Relaxed point defects in Sc6Zn3Cu6Be14 (R-3m)

Each is one defect in a periodic cell, named by the atoms that it adds and removes. Nearby atoms may have rearranged, and its site needn't be the most stable one. Unless it was free, the lattice is the bulk crystal's, which may come from another functional.

One Sc vacancy (Be56Cu24Sc23Zn12), relaxed in r2SCAN:
115
Lattice="-7.9441 -4.5865 6.4931 0 9.1731 6.4931 -7.9441 4.5865 -6.4931" pbc="T T T"
Sc -9.545 3.669 -5.151
Sc -6.337 3.668 -5.149
Be -7.935 2.301 -3.255
Be -7.943 4.604 -3.035
Cu -9.89 3.456 -2.422
Cu -5.98 3.476 -2.424
Cu -7.945 6.871 -2.437
Be -7.932 3.26 -1.192
Be -9.101 5.266 -1.197
Be -6.778 5.269 -1.193
Zn -11.887 2.277 -0.79
Zn -3.985 2.311 -0.782
Zn -7.945 9.174 -0.826
Be -3.964 0.011 -0.015
Be -13.87 3.421 -0.012
Be -9.921 3.44 0
Be -5.939 3.464 0.001
Be -1.992 3.452 0.014
Be -7.942 6.89 -0.017
Zn -7.933 4.604 0.776
Be -13.066 1.629 1.183
Be -10.744 1.617 1.197
Be -5.142 1.61 1.189
Be -2.803 1.659 1.186
Be -11.916 3.622 1.183
Be -3.973 3.623 1.179
Be -9.107 8.504 1.171
Be -6.772 8.497 1.174
Be -7.946 10.515 1.171
Sc -10.316 5.948 1.344
Sc -5.548 5.966 1.328
Sc -11.922 8.725 1.342
Sc -3.968 8.702 1.328
Sc -9.562 -0.943 1.366
Sc -6.317 -0.939 1.361
Sc -7.936 1.873 1.366
Cu -11.92 0.037 2.433
Cu -3.948 0.047 2.413
Cu -13.816 3.39 2.447
Cu -9.964 3.425 2.433
Cu -5.903 3.453 2.412
Cu -2.076 3.485 2.425
Cu -7.937 6.913 2.4
Cu -9.888 10.296 2.421
Cu -5.984 10.297 2.4
Be -11.89 2.278 3.034
Be -3.984 2.293 3.014
Be -7.932 9.167 3.014
Zn -11.91 -2.294 3.248
Be -13.896 1.142 3.247
Be -5.959 1.155 3.236
Be -1.979 1.162 3.242
Be -11.909 4.584 3.247
Zn -7.94 4.582 3.248
Be -9.933 8.015 3.238
Be -5.936 8.014 3.224
Be -9.935 1.15 3.269
Be -3.975 4.585 3.252
Be -1.987 8.03 3.252
Be -7.931 -0.007 3.478
Be -11.931 6.871 3.458
Be -3.982 6.886 3.477
Cu -2.016 5.751 3.943
Cu -5.903 5.74 4.048
Cu -3.95 9.122 4.048
Cu -9.9 -1.105 4.111
Cu -5.989 -1.128 4.083
Cu -7.965 2.247 4.111
Cu -13.895 5.738 4.057
Cu -9.972 5.734 4.069
Cu -11.91 9.131 4.071
Sc -3.984 0.429 5.143
Sc -13.542 3.232 5.13
Sc -2.361 3.225 5.145
Sc -7.94 7.312 5.131
Sc -9.536 10.092 5.143
Sc -6.33 10.101 5.131
Sc -9.544 -3.627 5.153
Sc -11.892 0.456 5.181
Sc -10.313 3.191 5.181
Sc -5.603 3.199 5.153
Be -7.937 -1.315 5.33
Be -6.801 0.651 5.33
Be -11.924 5.529 5.3
Be -3.952 5.544 5.288
Be -13.083 7.543 5.296
Be -10.761 7.533 5.301
Be -2.805 7.531 5.288
Be -5.135 7.551 5.309
Be -9.066 0.648 5.352
Zn -7.966 4.589 5.711
Be -7.957 2.292 6.508
Be -13.909 5.727 6.476
Be -9.941 5.705 6.494
Be -5.963 5.721 6.478
Be -1.975 5.727 6.467
Be -11.912 9.165 6.493
Zn -11.925 6.862 7.269
Zn -3.956 6.871 7.255
Zn -10.319 1.371 7.733
Be -9.096 3.922 7.672
Be -6.81 3.892 7.679
Be -7.938 5.941 7.682
Sc -7.935 -2.61 7.831
Sc -5.679 1.297 7.831
Cu -8.027 2.349 8.918
Cu -9.914 5.679 8.906
Cu -5.987 5.689 8.907
Be -7.95 4.597 9.507
Zn -7.925 -0.011 9.576
Be -5.967 3.427 9.735
Be -7.952 6.877 9.729
Zn -3.971 6.88 9.727
Sc -7.946 2.726 11.639
Sc -6.335 5.529 11.636

One Cu vacancy (Be56Cu23Sc24Zn12), relaxed in r2SCAN:
115
Lattice="-7.9441 -4.5865 6.4931 0 9.1731 6.4931 -7.9441 4.5865 -6.4931" pbc="T T T"
Sc -9.547 3.667 -5.143
Sc -6.33 3.678 -5.135
Be -7.941 2.295 -3.248
Zn -3.977 2.295 -3.245
Be -5.952 5.682 -3.238
Be -7.939 4.595 -3.019
Cu -5.998 3.436 -2.408
Cu -9.897 3.457 -2.432
Cu -7.997 6.819 -2.381
Be -7.953 3.247 -1.181
Be -9.116 5.233 -1.174
Be -6.791 5.26 -1.197
Zn -11.92 2.296 -0.772
Zn -3.97 2.3 -0.777
Zn -7.947 9.174 -0.805
Be -3.965 0.003 0.002
Be -9.919 3.439 -0.008
Be -5.957 3.442 -0.002
Be -1.994 3.443 -0.004
Be -7.951 6.88 0.006
Be -5.962 10.326 0.006
Zn -7.942 4.591 0.78
Be -13.062 1.626 1.191
Be -10.766 1.629 1.19
Be -5.124 1.627 1.19
Be -2.804 1.632 1.191
Be -11.912 3.619 1.191
Be -3.966 3.635 1.192
Be -9.105 8.506 1.182
Be -6.787 8.505 1.176
Be -7.947 10.512 1.182
Sc -6.329 -0.932 1.342
Sc -5.582 5.958 1.341
Sc -11.921 8.728 1.35
Sc -3.979 8.735 1.341
Sc -9.559 -0.934 1.355
Sc -15.837 1.913 1.396
Sc -7.943 1.865 1.355
Sc -13.547 5.879 1.396
Sc -10.322 5.936 1.358
Sc -2.366 5.952 1.352
Cu -11.912 0.042 2.42
Cu -3.968 0.043 2.425
Cu -9.964 3.415 2.42
Cu -5.923 3.425 2.422
Cu -1.999 3.431 2.434
Cu -7.948 6.918 2.413
Cu -9.899 10.302 2.417
Cu -5.993 10.305 2.413
Be -11.909 2.289 3.015
Be -3.968 2.297 3.026
Be -7.942 9.172 3.017
Be -7.942 -2.294 3.248
Zn -3.978 -2.29 3.246
Be -5.957 1.145 3.248
Zn -15.798 4.534 3.208
Zn -7.948 4.59 3.248
Be -3.964 4.588 3.246
Be -9.93 8.022 3.245
Be -5.958 8.026 3.237
Be -1.984 8.018 3.246
Be -9.916 1.139 3.252
Be -1.995 1.143 3.252
Be -11.869 4.607 3.255
Be -7.95 0.003 3.467
Be -11.921 6.871 3.474
Be -3.973 6.881 3.465
Cu -9.899 -1.133 4.073
Cu -5.995 -1.125 4.054
Cu -7.94 2.26 4.073
Cu -5.921 5.748 4.069
Cu -2.005 5.744 4.065
Cu -13.876 5.809 4.113
Cu -9.946 5.77 4.085
Cu -11.915 9.136 4.061
Cu -3.967 9.133 4.069
Sc -13.555 3.239 5.045
Sc -11.929 0.449 5.128
Sc -10.325 3.226 5.128
Sc -5.583 3.217 5.15
Sc -2.372 3.225 5.146
Sc -7.931 7.316 5.143
Sc -9.559 10.105 5.135
Sc -6.329 10.091 5.143
Sc -3.981 0.427 5.157
Be -7.941 -1.332 5.308
Be -9.107 0.672 5.295
Be -6.789 0.664 5.308
Be -11.923 5.544 5.296
Be -3.972 5.539 5.305
Be -5.132 7.549 5.304
Be -13.062 7.572 5.319
Be -10.761 7.558 5.312
Be -2.811 7.551 5.305
Zn -7.949 4.582 5.716
Be -5.957 -1.147 6.451
Be -7.951 2.299 6.489
Be -9.931 5.732 6.491
Be -5.957 5.726 6.496
Be -1.982 5.731 6.485
Be -11.91 9.164 6.485
Zn -7.973 0.017 7.237
Zn -11.919 6.876 7.274
Zn -3.966 6.876 7.268
Be -9.103 3.91 7.685
Be -6.787 3.905 7.684
Be -7.943 5.917 7.683
Cu -7.943 2.309 8.927
Cu -9.899 5.71 8.916
Cu -5.993 5.708 8.918
Be -7.945 4.581 9.519
Be -5.959 3.449 9.745
Sc -7.951 2.735 11.64
Sc -9.549 5.519 11.643
Sc -6.332 5.528 11.65

One Be vacancy (Be55Cu24Sc24Zn12), relaxed in r2SCAN:
115
Lattice="-7.9441 -4.5865 6.4931 0 9.1731 6.4931 -7.9441 4.5865 -6.4931" pbc="T T T"
Sc -9.551 3.658 -5.141
Sc -6.319 3.654 -5.129
Sc -7.924 6.441 -5.146
Zn -11.916 2.276 -3.203
Be -7.944 2.293 -3.247
Be -7.939 4.584 -3.025
Cu -9.89 3.467 -2.428
Cu -5.993 3.454 -2.411
Cu -7.941 6.839 -2.426
Be -7.948 3.246 -1.19
Be -9.1 5.252 -1.191
Be -6.785 5.251 -1.189
Zn -3.972 2.289 -0.797
Zn -7.944 9.178 -0.777
Zn -11.916 2.267 -0.736
Be -3.972 0 0
Be -13.902 3.428 0.004
Be -9.931 3.428 0.004
Be -5.961 3.435 0.003
Be -1.983 3.435 0.003
Be -7.944 6.88 0
Zn -7.945 4.581 0.777
Be -5.13 1.619 1.182
Be -2.814 1.619 1.182
Be -13.085 1.696 1.241
Be -10.747 1.696 1.241
Be -11.916 3.643 1.193
Be -3.972 3.625 1.185
Be -9.103 8.509 1.189
Be -6.788 8.507 1.191
Be -7.941 10.513 1.19
Sc -7.965 1.855 1.347
Sc -13.525 5.953 1.343
Sc -10.308 5.953 1.343
Sc -11.916 8.745 1.337
Sc -9.569 -0.932 1.364
Sc -6.337 -0.928 1.352
Sc -5.585 5.949 1.356
Sc -2.359 5.949 1.356
Sc -3.972 8.739 1.363
Cu -3.972 0.027 2.421
Cu -11.916 0.069 2.439
Cu -5.925 3.41 2.412
Cu -2.02 3.41 2.412
Cu -7.947 6.921 2.426
Cu -9.895 10.306 2.411
Cu -5.998 10.293 2.428
Cu -13.875 3.463 2.451
Cu -9.957 3.463 2.451
Be -11.916 2.304 3.038
Be -3.972 2.29 3.018
Be -7.949 9.176 3.025
Be -7.944 -2.293 3.247
Be -5.963 1.149 3.242
Be -1.982 1.149 3.242
Be -13.901 1.151 3.241
Be -9.931 1.151 3.241
Be -11.916 4.587 3.247
Zn -7.917 4.587 3.247
Be -3.972 4.587 3.247
Zn -0.027 4.587 3.247
Be -13.901 8.022 3.252
Be -9.931 8.022 3.252
Be -5.963 8.024 3.251
Be -1.982 8.024 3.251
Be -7.949 -0.003 3.468
Be -11.916 6.869 3.455
Be -3.972 6.883 3.475
Cu -13.875 5.71 4.042
Cu -9.957 5.71 4.042
Cu -9.895 -1.133 4.082
Cu -5.998 -1.12 4.065
Cu -7.947 2.252 4.067
Cu -5.925 5.763 4.081
Cu -2.02 5.763 4.081
Cu -11.916 9.104 4.055
Cu -3.972 9.146 4.073
Sc -3.972 0.434 5.13
Sc -5.585 3.224 5.137
Sc -2.359 3.224 5.137
Sc -7.965 7.318 5.146
Sc -9.569 10.105 5.129
Sc -6.337 10.101 5.141
Sc -11.916 0.428 5.156
Sc -13.525 3.22 5.15
Sc -10.308 3.22 5.15
Be -7.941 -1.34 5.303
Be -9.103 0.664 5.304
Be -6.788 0.666 5.302
Be -11.916 5.53 5.3
Be -3.972 5.548 5.308
Be -13.085 7.477 5.252
Be -10.747 7.477 5.252
Be -5.13 7.554 5.311
Be -2.814 7.554 5.311
Zn -7.945 4.592 5.716
Be -7.944 2.293 6.493
Be -13.902 5.745 6.489
Be -9.931 5.745 6.489
Be -5.961 5.738 6.49
Be -1.983 5.738 6.49
Zn -11.916 6.906 7.229
Zn -7.944 -0.005 7.27
Zn -3.972 6.884 7.29
Be -9.1 3.921 7.684
Be -6.785 3.922 7.682
Be -7.948 5.927 7.683
Cu -7.941 2.335 8.919
Cu -9.89 5.706 8.921
Cu -5.993 5.719 8.904
Be -7.939 4.589 9.518
Zn -11.916 6.897 9.697
Sc -7.924 2.732 11.639
Sc -9.551 5.515 11.635
Sc -6.319 5.519 11.622

One Zn vacancy (Be56Cu24Sc24Zn11), relaxed in r2SCAN:
115
Lattice="-7.9441 -4.5865 6.4931 0 9.1731 6.4931 -7.9441 4.5865 -6.4931" pbc="T T T"
Sc -9.562 3.652 -5.133
Sc -6.326 3.652 -5.133
Sc -7.944 6.455 -5.133
Zn -11.918 2.292 -3.243
Zn -3.97 2.292 -3.243
Zn -7.944 9.175 -3.243
Be -7.944 4.587 -3.01
Cu -9.894 3.461 -2.411
Cu -5.995 3.461 -2.411
Cu -7.944 6.838 -2.411
Sc -9.549 0.95 -1.339
Sc -6.339 0.95 -1.339
Sc -11.896 5.015 -1.339
Sc -3.992 5.015 -1.339
Sc -10.291 7.795 -1.339
Sc -5.597 7.795 -1.339
Be -7.944 3.273 -1.162
Be -9.082 5.244 -1.162
Be -6.806 5.244 -1.162
Zn -11.934 2.283 -0.782
Zn -3.954 2.283 -0.782
Zn -7.944 9.194 -0.782
Be -11.915 0 -0.001
Be -3.973 0 -0.001
Be -9.957 3.425 -0.01
Be -5.931 3.425 -0.01
Be -1.986 3.441 -0.001
Be -7.944 6.911 -0.01
Be -5.957 10.319 -0.001
Be -13.082 1.62 1.19
Be -10.76 1.635 1.189
Be -5.129 1.635 1.189
Be -2.806 1.62 1.19
Be -11.908 3.624 1.189
Be -3.981 3.624 1.189
Be -9.092 8.5 1.189
Be -6.796 8.5 1.189
Be -7.944 10.52 1.19
Sc -9.546 -0.915 1.349
Sc -6.342 -0.915 1.349
Sc -7.944 1.992 1.343
Sc -10.191 5.884 1.343
Sc -5.697 5.884 1.343
Sc -13.51 5.95 1.349
Sc -2.378 5.95 1.349
Sc -11.908 8.725 1.349
Sc -3.98 8.725 1.349
Cu -11.909 0.035 2.42
Cu -3.98 0.035 2.42
Cu -13.869 3.429 2.42
Cu -2.02 3.429 2.42
Cu -9.904 10.296 2.42
Cu -5.984 10.296 2.42
Cu -10.013 3.392 2.466
Cu -5.876 3.392 2.466
Cu -7.944 6.975 2.466
Be -11.942 2.279 3.027
Be -3.947 2.279 3.027
Be -7.944 9.203 3.027
Zn -7.944 4.587 3.075
Be -7.944 -2.283 3.242
Be -13.899 1.148 3.242
Be -1.989 1.148 3.242
Be -13.894 8.021 3.242
Be -1.995 8.021 3.242
Be -7.944 11.463 3.242
Be -9.933 1.145 3.253
Be -5.956 1.145 3.253
Be -11.919 4.585 3.253
Be -3.969 4.585 3.253
Be -9.93 8.029 3.253
Be -5.958 8.029 3.253
Be -7.944 0.017 3.466
Be -11.902 6.871 3.466
Be -3.986 6.871 3.466
Cu -9.899 -1.117 4.071
Cu -5.989 -1.117 4.071
Cu -7.944 2.288 4.064
Cu -13.861 5.745 4.071
Cu -9.935 5.736 4.064
Cu -5.954 5.736 4.064
Cu -2.027 5.745 4.071
Cu -11.906 9.131 4.071
Cu -3.982 9.131 4.071
Sc -10.31 3.22 5.156
Sc -5.578 3.22 5.156
Sc -7.944 7.319 5.156
Be -7.944 -1.33 5.301
Be -9.102 0.677 5.304
Be -6.787 0.677 5.304
Be -11.908 5.539 5.304
Be -3.98 5.539 5.304
Be -13.068 7.545 5.301
Be -10.751 7.544 5.304
Be -5.137 7.544 5.304
Be -2.82 7.545 5.301
Zn -7.944 4.587 5.668
Be -5.958 -1.146 6.492
Be -7.944 2.302 6.485
Be -9.923 5.729 6.485
Be -5.965 5.729 6.485
Be -1.987 5.733 6.492
Zn -7.944 0.009 7.272
Zn -11.908 6.875 7.272
Zn -3.98 6.875 7.272
Be -9.106 3.916 7.676
Be -6.783 3.916 7.676
Be -7.944 5.928 7.676
Cu -7.944 2.331 8.905
Cu -9.897 5.714 8.905
Cu -5.991 5.714 8.905
Be -7.944 4.587 9.515
Sc -7.944 2.734 11.628
Sc -9.548 5.513 11.628
Sc -6.34 5.513 11.628
